Relaxed point defects in SiAlTe (R-3m)

Each is one defect in a periodic cell, named by the atoms that it adds and removes. Nearby atoms may have rearranged, and its site needn't be the most stable one. Unless it was free, the lattice is the bulk crystal's, which may come from another functional.

One Al vacancy (Al15Si16Te16, charge -1), loosely relaxed in r2SCAN+rVV10:
47
Lattice="1.9967 -10.3754 0 -9.9837 -3.4585 0 0 -4.6113 -11.783" pbc="T T T"
Te -1.96 -12.59 -10.052
Te -7.991 -16.072 -9.979
Te -3.978 -16.084 -9.975
Te -5.983 -12.615 -9.993
Te -4.041 -9.148 -10.026
Te -8.03 -9.19 -9.928
Te -1.985 -5.736 -9.93
Te -0.012 -9.045 -9.827
Al -7.974 -13.758 -8.68
Al -0.008 -13.778 -8.709
Al -3.938 -13.746 -8.734
Al -5.984 -10.327 -8.665
Al -2.052 -10.299 -8.714
Al -7.983 -6.861 -8.698
Al -4.002 -6.886 -8.644
Al -0.01 -6.744 -8.459
Si -7.993 -13.755 -6.262
Si -3.932 -13.741 -6.307
Si -2.061 -10.266 -6.291
Si -7.939 -6.825 -6.274
Si -2.048 -3.373 -6.283
Si -5.996 -10.325 -6.227
Si -4.005 -6.875 -6.204
Si -0.009 -6.723 -5.984
Si -5.923 -14.886 -5.629
Si -0.069 -11.434 -5.648
Si -3.993 -11.479 -5.489
Si -3.996 -4.57 -5.473
Si -7.983 -11.463 -5.448
Si -5.996 -8.035 -5.444
Si -2.009 -8.006 -5.425
Si 0.001 -4.297 -5.421
Al 0.007 -11.676 -3.249
Al -7.969 -4.79 -3.244
Al -4.002 -11.675 -3.048
Al -7.952 -11.534 -3.004
Al -6.077 -8.219 -2.989
Al -2.005 -8.148 -2.977
Al -3.924 -4.778 -3.019
Te 0.003 -3.051 -2.931
Te -6.018 -12.924 -1.822
Te -4.012 -9.375 -1.779
Te 0.078 -9.434 -1.849
Te -6.031 -5.855 -1.807
Te -1.976 -5.894 -1.755
Te -3.927 -2.41 -1.815
Te -8.02 -9.331 -1.726

One Al vacancy (Al15Si16Te16, charge -3), loosely relaxed in r2SCAN+rVV10:
47
Lattice="1.9967 -10.3754 0 -9.9837 -3.4585 0 0 -4.6113 -11.783" pbc="T T T"
Te -4.009 -16.128 -9.986
Te -6.012 -12.662 -9.979
Te -2.006 -12.666 -10.039
Te -8.01 -9.201 -9.957
Te -4.014 -9.203 -9.98
Te -0.011 -9.209 -10.023
Te -2.002 -5.75 -9.952
Te -7.995 -16.133 -9.95
Al -8.015 -13.816 -8.682
Al -3.983 -13.815 -8.706
Al -6.007 -10.359 -8.671
Al -1.989 -10.375 -8.717
Al -4.006 -6.898 -8.672
Al -0.022 -13.815 -8.64
Al -7.997 -6.908 -8.612
Al -0.006 -6.922 -8.631
Si -7.996 -13.82 -6.256
Si -3.99 -13.836 -6.277
Si -1.993 -10.377 -6.286
Si -6.008 -10.362 -6.246
Si -8.047 -6.938 -6.208
Si -4.005 -6.915 -6.249
Si -0.01 -6.857 -6.225
Si -1.953 -3.483 -6.235
Si -3.992 -11.529 -5.553
Si -5.991 -14.988 -5.546
Si -8.006 -11.518 -5.509
Si -0.002 -11.54 -5.537
Si -6.007 -8.056 -5.504
Si -1.989 -8.072 -5.545
Si -3.983 -4.603 -5.532
Si -0.019 -4.608 -5.256
Al 0.109 -11.565 -3.099
Al -3.977 -11.547 -3.117
Al -7.977 -11.432 -3.064
Al -6.072 -8.132 -3.061
Al -1.988 -8.006 -3.104
Al -8.046 -4.654 -3.106
Al -3.912 -4.692 -3.096
Te -5.972 -12.701 -1.861
Te -3.971 -9.241 -1.866
Te 0.014 -9.235 -1.865
Te -5.98 -5.772 -1.866
Te -1.9 -5.748 -1.928
Te 0.032 -2.408 -1.931
Te -3.957 -2.329 -1.878
Te -8.038 -9.199 -1.833

One Al vacancy (Al15Si16Te16, charge -2, atomic moments summing to 0.4 μB), loosely relaxed in r2SCAN+rVV10:
47
Lattice="1.9967 -10.3754 0 -9.9837 -3.4585 0 0 -4.6113 -11.783" pbc="T T T"
Te -7.988 -16.112 -9.955
Te -4.006 -16.114 -9.967
Te -5.991 -12.636 -9.992
Te -1.974 -12.641 -10.039
Te -8.016 -9.2 -9.955
Te -4.037 -9.173 -10.021
Te -0.019 -9.158 -9.989
Te -1.998 -5.743 -9.951
Al -7.999 -13.782 -8.693
Al -3.958 -13.781 -8.722
Al -0.004 -13.807 -8.659
Al -5.993 -10.344 -8.669
Al -2.027 -10.334 -8.736
Al -4.003 -6.897 -8.657
Al -7.998 -6.902 -8.637
Al -0.008 -6.878 -8.591
Si -7.996 -13.791 -6.266
Si -3.959 -13.788 -6.298
Si -2.031 -10.316 -6.306
Si -6.002 -10.342 -6.232
Si -7.982 -6.878 -6.214
Si -3.995 -6.892 -6.22
Si -0.006 -6.837 -6.158
Si -2.003 -3.423 -6.233
Si -5.949 -14.925 -5.577
Si -0.049 -11.473 -5.583
Si -7.99 -11.502 -5.478
Si -3.991 -11.503 -5.526
Si -5.986 -8.046 -5.459
Si -1.994 -8.047 -5.478
Si -3.994 -4.585 -5.485
Si -0.002 -4.496 -5.406
Al 0.05 -11.572 -3.16
Al -8.03 -4.681 -3.159
Al -3.991 -11.604 -3.075
Al -7.958 -11.476 -3.026
Al -6.066 -8.17 -3.006
Al -1.991 -8.047 -3.022
Al -3.912 -4.736 -3.033
Te -0.002 -2.758 -2.513
Te -5.988 -12.794 -1.81
Te -8.031 -9.258 -1.772
Te -3.973 -9.308 -1.814
Te 0.046 -9.302 -1.827
Te -6.026 -5.797 -1.842
Te -1.944 -5.81 -1.781
Te -3.944 -2.36 -1.844

One Si vacancy (Al16Si15Te16, charge -2), loosely relaxed in r2SCAN+rVV10:
47
Lattice="1.9967 -10.3754 0 -9.9837 -3.4585 0 0 -4.6113 -11.783" pbc="T T T"
Te -6.025 -12.646 -10
Te -4.024 -9.209 -10.007
Te -1.926 -12.707 -9.93
Te -0.008 -9.147 -9.86
Te -1.954 -5.746 -9.865
Te -7.986 -16.165 -9.847
Te -4.047 -16.159 -9.838
Te -8.037 -9.194 -9.802
Al -4.004 -13.776 -8.7
Al -2.035 -10.375 -8.697
Al -7.982 -13.828 -8.636
Al -5.982 -10.368 -8.626
Al -3.968 -6.921 -8.641
Al 0.031 -13.853 -8.46
Al -8.019 -6.917 -8.416
Al -0.014 -6.882 -8.406
Si -4.015 -13.774 -6.288
Si -2.06 -10.37 -6.283
Si -7.971 -13.873 -6.22
Si -5.992 -10.369 -6.188
Si -3.946 -6.906 -6.221
Si -7.993 -6.925 -5.983
Si 0.004 -6.885 -5.966
Si -1.969 -3.476 -6.025
Si -0.07 -11.492 -5.551
Si -5.921 -14.95 -5.502
Si -7.976 -11.598 -5.483
Si -4.005 -11.519 -5.46
Si -1.992 -8.133 -5.485
Si -5.916 -8.038 -5.478
Si -4.059 -4.573 -5.534
Al 0.007 -4.591 -4.776
Al -7.953 -11.549 -3.059
Al -0.001 -11.488 -3.128
Al -5.968 -8.098 -3.056
Al -2.024 -8.119 -3.059
Al -4.039 -4.653 -3.108
Al -7.96 -4.567 -3.079
Al -3.991 -11.543 -3.006
Te 0.011 -2.554 -2.368
Te -8.197 -9.115 -2.257
Te -1.801 -5.667 -2.306
Te -3.958 -2.333 -1.79
Te -5.989 -12.691 -1.681
Te -3.998 -9.24 -1.685
Te 0.021 -9.242 -1.745
Te -5.994 -5.781 -1.737

One Te vacancy (Al16Si16Te15, charge -2), loosely relaxed in r2SCAN+rVV10:
47
Lattice="1.9967 -10.3754 0 -9.9837 -3.4585 0 0 -4.6113 -11.783" pbc="T T T"
Te -5.965 -12.62 -10.009
Te -4.091 -9.145 -10.027
Te -4.008 -16.068 -9.947
Te -8.05 -15.89 -9.868
Te -1.925 -12.387 -9.872
Te -8.187 -9.335 -9.876
Te -1.942 -5.781 -9.941
Al 0.004 -13.813 -8.741
Al -3.951 -13.696 -8.723
Al -8.195 -13.357 -8.671
Al -6.049 -10.325 -8.73
Al -1.848 -9.822 -8.677
Al -0.046 -7.864 -8.711
Al -8.074 -6.894 -8.739
Al -3.964 -6.865 -8.729
Si -7.951 -13.831 -6.252
Si -3.982 -13.84 -6.282
Si -5.997 -10.407 -6.274
Si -2.013 -10.365 -6.265
Si 0.009 -7.059 -6.347
Si -7.978 -6.944 -6.296
Si -3.966 -6.945 -6.276
Si -1.981 -3.473 -6.297
Si 0.012 -11.529 -5.558
Si 0.011 -4.715 -5.644
Si -5.965 -15.014 -5.538
Si -7.971 -11.554 -5.456
Si -3.991 -11.545 -5.521
Si -5.975 -8.096 -5.548
Si -1.983 -8.095 -5.456
Si -3.976 -4.631 -5.55
Al 0.014 -4.69 -3.204
Al -4.006 -11.555 -3.088
Al 0.014 -11.533 -3.142
Al -5.973 -8.102 -3.106
Al -7.942 -4.64 -3.111
Al -3.972 -4.636 -3.113
Al -7.944 -11.558 -3.04
Al -1.99 -8.098 -3.041
Te 0.023 -2.377 -1.89
Te -3.994 -9.259 -1.755
Te 0.028 -9.263 -1.759
Te -7.985 -9.22 -1.788
Te -5.949 -5.803 -1.789
Te -1.958 -5.763 -1.785
Te -3.969 -2.326 -1.82
Te -5.961 -12.748 -1.729

One Te vacancy (Al16Si16Te15, charge -1, atomic moments summing to 0.3 μB), relaxed in r2SCAN+rVV10:
47
Lattice="1.9967 -10.3754 0 -9.9837 -3.4585 0 0 -4.6113 -11.783" pbc="T T T"
Te -3.994 -16.093 -9.964
Te -6.032 -12.628 -10
Te -3.982 -9.183 -9.991
Te -8.053 -15.937 -9.917
Te -1.918 -12.472 -9.906
Te -8.125 -9.351 -9.897
Te -1.903 -5.86 -9.912
Al 0.029 -13.851 -8.724
Al -3.986 -13.725 -8.73
Al -8.233 -13.466 -8.685
Al -5.991 -10.336 -8.711
Al -1.761 -9.977 -8.683
Al -0.03 -7.692 -8.702
Al -8.059 -6.904 -8.738
Al -3.976 -6.891 -8.7
Si -7.984 -13.81 -6.258
Si -3.987 -13.826 -6.292
Si -5.993 -10.387 -6.265
Si -1.996 -10.348 -6.262
Si 0.001 -7.02 -6.313
Si -7.987 -6.929 -6.301
Si -3.978 -6.932 -6.256
Si -1.988 -3.468 -6.287
Si -5.982 -14.993 -5.57
Si 0.007 -4.684 -5.622
Si -7.976 -11.533 -5.463
Si -3.982 -11.528 -5.539
Si 0.003 -11.527 -5.546
Si -5.988 -8.079 -5.542
Si -1.99 -8.08 -5.452
Si -3.987 -4.617 -5.548
Al 0.006 -4.676 -3.182
Al -3.985 -11.541 -3.099
Al 0.003 -11.533 -3.122
Al -5.989 -8.086 -3.102
Al -7.967 -4.62 -3.137
Al -3.983 -4.618 -3.111
Al -7.967 -11.542 -3.041
Al -1.997 -8.083 -3.032
Te 0.018 -2.36 -1.888
Te -5.961 -12.722 -1.775
Te 0.016 -9.258 -1.761
Te -7.992 -9.215 -1.784
Te -4.006 -9.249 -1.768
Te -5.976 -5.777 -1.813
Te -1.974 -5.751 -1.785
Te -3.974 -2.317 -1.805

One interstitial Al atom (Al17Si16Te16, charge -1), relaxed in r2SCAN+rVV10:
49
Lattice="1.9967 -10.3754 0 -9.9837 -3.4585 0 0 -4.6113 -11.783" pbc="T T T"
Te -1.92 -12.656 -10.195
Te -4.022 -16.181 -10.148
Te -7.913 -16.118 -10.144
Te 0.08 -9.081 -10.147
Te -1.936 -5.747 -10.14
Te -7.928 -9.184 -9.975
Te -5.869 -12.669 -9.926
Te -3.895 -9.247 -9.925
Al -7.984 -13.796 -8.8
Al -3.976 -6.854 -8.802
Al -7.988 -6.845 -8.755
Al 0.003 -6.846 -8.761
Al -3.805 -13.953 -8.72
Al -5.916 -10.358 -8.695
Al -1.738 -10.396 -8.721
Al -1.239 -14.652 -8.285
Al 0.167 -12.256 -8.271
Si -7.989 -13.793 -6.324
Si -4.003 -13.804 -6.274
Si -5.993 -10.328 -6.264
Si -1.995 -10.328 -6.274
Si -7.99 -6.853 -6.307
Si -3.999 -6.87 -6.328
Si -0.017 -6.881 -6.313
Si -2.022 -3.403 -6.186
Si -7.994 -11.484 -5.568
Si -5.996 -8.018 -5.563
Si 0.013 -4.578 -5.571
Si -5.999 -14.942 -5.532
Si -3.988 -11.493 -5.55
Si 0.009 -11.44 -5.494
Si -2.007 -8.022 -5.547
Si -4.03 -4.598 -5.497
Al -8 -11.502 -3.138
Al -3.978 -11.516 -3.127
Al 0.018 -11.496 -3.052
Al -5.996 -8.006 -3.131
Al -1.986 -8.032 -3.115
Al -7.986 -4.604 -3.1
Al -0.007 -4.57 -3.117
Al -4.002 -4.602 -3.048
Te -3.994 -9.193 -1.853
Te -5.994 -12.654 -1.84
Te -7.975 -9.192 -1.842
Te 0.013 -9.176 -1.79
Te -1.978 -5.74 -1.783
Te -3.994 -2.278 -1.783
Te 0.009 -2.289 -1.763
Te -6.002 -5.748 -1.749

One interstitial Al atom (Al17Si16Te16, charge -3), loosely relaxed in r2SCAN+rVV10:
49
Lattice="1.9967 -10.3754 0 -9.9837 -3.4585 0 0 -4.6113 -11.783" pbc="T T T"
Te -4.013 -16.087 -10.079
Te -6.04 -12.677 -10.096
Te -3.934 -9.226 -10.138
Te 0.026 -9.19 -10.121
Te -1.981 -5.785 -10.072
Te -7.955 -16.13 -10.009
Te -2.05 -12.673 -9.971
Te -7.955 -9.186 -10.02
Al -5.898 -10.378 -8.821
Al -4.003 -6.942 -8.837
Al 0.015 -6.924 -8.767
Al -4.085 -13.788 -8.738
Al 0.001 -13.821 -8.729
Al -1.847 -10.383 -8.667
Al -7.955 -6.878 -8.73
Al -8.139 -13.874 -8.644
Al -0.002 -11.566 -6.73
Si -5.953 -10.299 -6.385
Si -4.054 -6.849 -6.416
Si -4.036 -13.786 -6.298
Si -7.901 -13.687 -6.255
Si -2.093 -10.214 -6.271
Si -7.991 -6.884 -6.301
Si 0.012 -6.92 -6.341
Si -2.009 -3.595 -6.316
Si -4.011 -11.48 -5.557
Si -7.922 -11.412 -5.581
Si -5.966 -8.037 -5.632
Si -2.066 -7.931 -5.604
Si -4.045 -4.616 -5.623
Si 0.019 -4.632 -5.602
Si -5.996 -14.966 -5.522
Si 0.005 -10.091 -4.607
Al -1.676 -8.562 -3.271
Al -8.322 -12.04 -3.238
Al -5.971 -8.202 -3.199
Al -3.959 -4.739 -3.187
Al 0.018 -4.711 -3.167
Al -4.029 -11.612 -3.123
Al -8.024 -4.677 -3.09
Al 0 -11.372 -2.649
Te -7.971 -9.431 -2.014
Te -1.954 -5.973 -2.014
Te -6.066 -12.752 -1.853
Te -3.924 -9.293 -1.911
Te -5.978 -5.889 -1.897
Te -4.056 -2.466 -1.818
Te 0.033 -2.458 -1.763
Te -0.03 -9.188 -1.167

One interstitial Al atom (Al17Si16Te16, charge -2, atomic moments summing to 0.3 μB), loosely relaxed in r2SCAN+rVV10:
49
Lattice="1.9967 -10.3754 0 -9.9837 -3.4585 0 0 -4.6113 -11.783" pbc="T T T"
Te -4.018 -9.167 -10.286
Te -4.036 -16.09 -10.109
Te -6.045 -12.667 -10.097
Te -8.007 -9.189 -10.051
Te -0.003 -9.225 -10.054
Te -1.987 -5.773 -10.06
Te -7.985 -16.1 -9.954
Te -2.056 -12.664 -9.964
Al -5.925 -10.334 -8.865
Al -4.031 -6.932 -8.856
Al -2.089 -10.289 -8.805
Al -4.083 -13.811 -8.746
Al -0.017 -13.837 -8.715
Al -7.961 -6.894 -8.741
Al -0.002 -6.927 -8.742
Al -8.044 -13.805 -8.644
Al -0.052 -11.59 -6.368
Si -5.951 -10.301 -6.436
Si -2.129 -10.256 -6.407
Si -4.038 -6.901 -6.429
Si -4.042 -13.815 -6.314
Si -7.983 -6.909 -6.314
Si 0.021 -6.949 -6.318
Si -2.004 -3.63 -6.305
Si -7.917 -13.708 -6.223
Si -4.048 -4.659 -5.651
Si -4.025 -11.495 -5.616
Si -7.888 -11.412 -5.576
Si -5.963 -8.061 -5.644
Si -2.049 -8.011 -5.614
Si 0.033 -4.657 -5.599
Si -6.003 -14.991 -5.536
Si 0.15 -9.947 -4.466
Al -8.217 -11.945 -3.175
Al -4.021 -11.604 -3.175
Al -1.691 -8.485 -3.226
Al -5.956 -8.211 -3.21
Al -3.958 -4.753 -3.219
Al 0.036 -4.718 -3.164
Al -8.026 -4.694 -3.1
Al 0.07 -11.39 -2.616
Te -7.951 -9.414 -1.976
Te -1.953 -5.975 -2.021
Te -6.021 -12.766 -1.856
Te -3.912 -9.306 -1.914
Te -5.966 -5.896 -1.916
Te -4.029 -2.455 -1.893
Te 0.069 -2.486 -1.724
Te -0.028 -9.179 -1.152

One interstitial Si atom (Al16Si17Te16, charge +2), loosely relaxed in r2SCAN+rVV10:
49
Lattice="1.9967 -10.3754 0 -9.9837 -3.4585 0 0 -4.6113 -11.783" pbc="T T T"
Te -7.96 -16.15 -10.108
Te -4.001 -16.119 -10.087
Te -5.993 -12.66 -10.051
Te -2.031 -12.686 -10.076
Te -7.988 -9.208 -10.078
Te -0.011 -9.189 -10.101
Te -4.022 -9.21 -10.027
Te -2.016 -5.778 -10.048
Al 0.008 -13.85 -8.815
Al -7.977 -13.829 -8.818
Al -4.011 -13.846 -8.763
Al -2.021 -10.354 -8.8
Al -7.965 -6.913 -8.78
Al -4.026 -6.897 -8.754
Al 0.018 -6.898 -8.776
Al -6.019 -10.365 -8.748
Si -0.008 -11.51 -7.608
Si -7.981 -13.829 -6.262
Si -4.018 -13.847 -6.33
Si -5.992 -10.373 -6.318
Si -7.967 -6.928 -6.344
Si -3.998 -6.92 -6.322
Si 0.001 -6.896 -6.341
Si -1.996 -3.471 -6.27
Si -2.004 -10.371 -6.234
Si -5.983 -15.034 -5.559
Si -4.015 -11.565 -5.57
Si -8.004 -11.497 -5.563
Si -5.982 -8.075 -5.569
Si -1.975 -8.035 -5.574
Si -4.031 -4.617 -5.568
Si 0.046 -4.603 -5.568
Si 0.01 -11.534 -5.251
Al -7.99 -11.542 -3.12
Al -3.994 -11.529 -3.125
Al -5.985 -8.076 -3.137
Al -2 -8.086 -3.129
Al -7.982 -4.623 -3.109
Al -3.988 -4.613 -3.126
Al 0.003 -4.626 -3.12
Al 0.011 -11.539 -2.788
Te -1.996 -5.777 -1.851
Te -5.989 -12.69 -1.842
Te -7.97 -9.236 -1.85
Te -3.986 -9.233 -1.843
Te 0 -9.166 -1.756
Te -5.97 -5.778 -1.843
Te -4.047 -2.344 -1.765
Te 0.061 -2.357 -1.744

One interstitial Si atom (Al16Si17Te16, charge -2), loosely relaxed in r2SCAN+rVV10:
49
Lattice="1.9967 -10.3754 0 -9.9837 -3.4585 0 0 -4.6113 -11.783" pbc="T T T"
Te -7.484 -16.091 -11.237
Te -2.094 -12.657 -10.046
Te -8.038 -9.187 -9.978
Te -0.022 -9.197 -10.022
Te -2.044 -5.737 -9.984
Te -4.04 -16.134 -9.939
Te -6.093 -12.67 -9.9
Te -4.072 -9.182 -9.88
Si -8.21 -16.115 -8.861
Al -4.048 -13.819 -8.692
Al -1.993 -10.365 -8.743
Al -8.118 -6.866 -8.698
Al -0.037 -6.899 -8.707
Al -0.219 -13.862 -8.61
Al -6.085 -10.361 -8.626
Al -4.03 -6.837 -8.634
Al -8.081 -13.788 -8.542
Si -2.015 -10.349 -6.317
Si -7.97 -6.946 -6.271
Si -0.049 -6.886 -6.264
Si -4.037 -13.824 -6.25
Si -6.043 -10.334 -6.186
Si -4.041 -6.881 -6.199
Si -2.151 -3.462 -6.196
Si -8.034 -13.718 -6.131
Si -6.04 -15.003 -5.576
Si -4.001 -11.496 -5.578
Si -0.061 -4.564 -5.614
Si -0.046 -11.508 -5.533
Si -2.038 -8.058 -5.535
Si -8.046 -11.432 -5.406
Si -5.997 -8.054 -5.426
Si -4.093 -4.609 -5.398
Al -3.93 -11.485 -3.165
Al -7.985 -4.713 -3.173
Al -0.036 -4.544 -3.201
Al -0.055 -11.496 -3.114
Al -2.047 -8.102 -3.101
Al -8.04 -11.446 -3.004
Al -5.996 -8.048 -3.022
Al -4.087 -4.618 -2.99
Te -5.92 -12.728 -2.055
Te -0.051 -9.217 -1.778
Te -8.078 -9.103 -1.806
Te -2.007 -5.766 -1.849
Te -4.01 -2.282 -1.761
Te -0.046 -2.269 -1.83
Te -4.012 -9.253 -1.733
Te -6.046 -5.771 -1.672

One interstitial Si atom (Al16Si17Te16, charge -4), loosely relaxed in r2SCAN+rVV10:
49
Lattice="1.9967 -10.3754 0 -9.9837 -3.4585 0 0 -4.6113 -11.783" pbc="T T T"
Te -1.96 -12.711 -10.846
Te -5.936 -12.687 -9.975
Te -3.946 -9.25 -9.955
Te -8.019 -16.139 -9.931
Te -3.961 -16.145 -9.912
Te 0.011 -9.231 -9.881
Te -2.004 -5.732 -9.917
Te -7.987 -9.211 -9.84
Al -3.704 -13.695 -8.788
Al -0.34 -13.635 -8.816
Al -1.972 -10.715 -8.779
Al -5.911 -10.413 -8.658
Al -7.927 -13.841 -8.643
Al -3.95 -6.948 -8.631
Al -0.047 -6.921 -8.589
Al -7.996 -6.842 -8.61
Si -2.046 -12.655 -7.415
Si -4.168 -13.925 -6.298
Si -1.98 -3.476 -6.322
Si -8.008 -13.864 -6.202
Si -5.939 -10.405 -6.227
Si -1.991 -10.229 -6.248
Si -8.016 -6.914 -6.179
Si -3.974 -6.89 -6.193
Si -0.003 -6.891 -6.154
Si -3.898 -11.603 -5.645
Si -0.036 -11.538 -5.566
Si -4.03 -4.565 -5.619
Si -7.952 -11.554 -5.531
Si -5.965 -8.078 -5.546
Si -6.075 -15.046 -5.408
Si -1.973 -7.986 -5.407
Si 0.014 -4.614 -5.422
Al -3.99 -11.562 -3.229
Al -4.003 -4.592 -3.19
Al -7.962 -11.559 -3.106
Al 0.058 -11.533 -3.148
Al -6.024 -8.088 -3.12
Al -2.002 -7.998 -3.003
Al -8.092 -4.663 -3.004
Al 0.002 -4.603 -3.013
Te -4.025 -9.27 -1.869
Te -4.003 -2.281 -1.851
Te -5.961 -12.695 -1.789
Te 0.034 -9.233 -1.815
Te -5.992 -5.782 -1.815
Te -7.966 -9.264 -1.737
Te -2.054 -5.674 -1.729
Te -0.052 -2.342 -1.617

One interstitial Si atom (Al16Si17Te16, charge +1, atomic moments summing to 0.4 μB), loosely relaxed in r2SCAN+rVV10:
49
Lattice="1.9967 -10.3754 0 -9.9837 -3.4585 0 0 -4.6113 -11.783" pbc="T T T"
Te -0.023 -9.123 -10.198
Te -7.943 -16.12 -10.11
Te -2.043 -12.663 -10.079
Te -5.949 -12.607 -10.061
Te -8.004 -9.194 -10.056
Te -4.046 -9.133 -10.063
Te -4.008 -16.112 -10.047
Te -2.015 -5.623 -9.951
Al -7.958 -13.776 -8.889
Al -2.048 -10.314 -8.867
Al -7.987 -6.903 -8.754
Al -0.022 -6.882 -8.783
Al -3.995 -13.83 -8.748
Al 0.013 -13.596 -8.665
Al -6.005 -10.32 -8.746
Al -3.991 -6.845 -8.733
Si 0.015 -11.076 -7.543
Si -3.994 -13.896 -6.313
Si -7.955 -13.829 -6.299
Si -5.98 -10.405 -6.313
Si -2.016 -10.364 -6.291
Si -7.994 -6.985 -6.318
Si -4.012 -6.978 -6.301
Si 0.013 -6.974 -6.344
Si -1.997 -3.608 -6.224
Si -5.982 -15.073 -5.571
Si -4.001 -11.602 -5.581
Si -7.982 -11.542 -5.573
Si -5.991 -8.123 -5.561
Si -1.978 -8.08 -5.565
Si -4.019 -4.707 -5.536
Si 0.035 -4.709 -5.546
Si 0.017 -11.731 -5.32
Al -7.982 -11.55 -3.128
Al -3.994 -11.556 -3.141
Al -5.995 -8.099 -3.128
Al -1.999 -8.106 -3.124
Al -7.991 -4.65 -3.125
Al 0.006 -4.677 -3.111
Al -4.007 -4.649 -3.108
Al 0.007 -11.514 -2.89
Te -5.989 -12.717 -1.853
Te -7.963 -9.263 -1.816
Te -3.989 -9.262 -1.848
Te 0.012 -9.182 -1.763
Te -5.997 -5.804 -1.822
Te -2.006 -5.806 -1.832
Te 0.029 -2.37 -1.792
Te -4.026 -2.344 -1.801

One interstitial Si atom (Al16Si17Te16, charge -1, atomic moments summing to 0.5 μB), loosely relaxed in r2SCAN+rVV10:
49
Lattice="1.9967 -10.3754 0 -9.9837 -3.4585 0 0 -4.6113 -11.783" pbc="T T T"
Te -7.545 -15.947 -11.291
Te -4.007 -16.113 -9.96
Te -2.042 -12.65 -10.005
Te -8.035 -9.175 -9.974
Te 0.008 -9.205 -9.969
Te -2.025 -5.724 -9.983
Te -6.045 -12.629 -9.925
Te -4.045 -9.174 -9.922
Si -8.12 -16.11 -8.919
Al -4.026 -13.802 -8.693
Al -2.002 -10.35 -8.72
Al -8.014 -6.872 -8.66
Al -0.033 -6.894 -8.691
Al -4.012 -6.85 -8.658
Al -0.151 -13.86 -8.596
Al -6.051 -10.331 -8.647
Al -7.998 -13.76 -8.542
Si -4.049 -13.826 -6.251
Si -2.04 -10.348 -6.295
Si -0.061 -6.89 -6.251
Si -6.051 -10.344 -6.206
Si -8.001 -6.94 -6.228
Si -4.05 -6.882 -6.223
Si -2.151 -3.467 -6.186
Si -8.047 -13.736 -6.135
Si -6.047 -14.996 -5.559
Si -4.024 -11.505 -5.562
Si -0.073 -4.576 -5.574
Si -0.064 -11.509 -5.529
Si -6.006 -8.059 -5.458
Si -2.056 -8.055 -5.531
Si -8.053 -11.446 -5.432
Si -4.102 -4.614 -5.413
Al -8.004 -4.725 -3.154
Al -0.106 -4.567 -3.159
Al -3.961 -11.506 -3.144
Al -0.07 -11.516 -3.112
Al -2.073 -8.092 -3.1
Al -8.06 -11.481 -3.034
Al -5.988 -8.056 -3.043
Al -4.1 -4.628 -2.999
Te -5.958 -12.749 -2.017
Te -8.083 -9.121 -1.856
Te -0.079 -9.228 -1.804
Te -2.043 -5.78 -1.808
Te -4.026 -2.3 -1.765
Te -0.06 -2.291 -1.82
Te -4.03 -9.261 -1.739
Te -6.058 -5.793 -1.688

One interstitial Si atom (Al16Si17Te16, charge -3, atomic moments summing to 0.3 μB), loosely relaxed in r2SCAN+rVV10:
49
Lattice="1.9967 -10.3754 0 -9.9837 -3.4585 0 0 -4.6113 -11.783" pbc="T T T"
Te -1.92 -12.68 -10.734
Te -7.99 -16.129 -9.962
Te -5.956 -12.675 -10.003
Te -3.968 -9.238 -9.977
Te -2.005 -5.762 -9.952
Te -3.974 -16.159 -9.93
Te 0.023 -9.211 -9.899
Te -7.996 -9.204 -9.85
Al -3.855 -13.773 -8.754
Al -0.172 -13.732 -8.788
Al -1.978 -10.57 -8.756
Al -7.932 -13.838 -8.652
Al -5.929 -10.402 -8.673
Al -8.002 -6.853 -8.601
Al -3.961 -6.942 -8.639
Al -0.042 -6.912 -8.59
Si -2.037 -12.695 -7.658
Si -4.154 -13.902 -6.277
Si -2 -10.242 -6.265
Si -1.923 -3.492 -6.31
Si -8.002 -13.857 -6.211
Si -5.963 -10.388 -6.244
Si -8.019 -6.912 -6.164
Si -3.979 -6.889 -6.202
Si -0.012 -6.895 -6.15
Si -3.93 -11.573 -5.627
Si -0.033 -11.544 -5.583
Si -4.002 -4.549 -5.64
Si -7.964 -11.544 -5.527
Si -5.975 -8.073 -5.536
Si -6.068 -15.035 -5.391
Si -1.987 -7.999 -5.394
Si 0.025 -4.628 -5.378
Al -3.992 -11.559 -3.202
Al 0.024 -11.551 -3.15
Al -3.981 -4.587 -3.197
Al -7.964 -11.537 -3.097
Al -6.017 -8.1 -3.104
Al -2.011 -8.003 -2.992
Al -8.083 -4.662 -2.993
Al 0.007 -4.624 -2.967
Te -5.966 -12.689 -1.791
Te -4.02 -9.275 -1.835
Te 0.032 -9.242 -1.825
Te -5.979 -5.779 -1.835
Te -4.008 -2.294 -1.838
Te -7.958 -9.262 -1.705
Te -2.063 -5.696 -1.703
Te -0.061 -2.328 -1.637
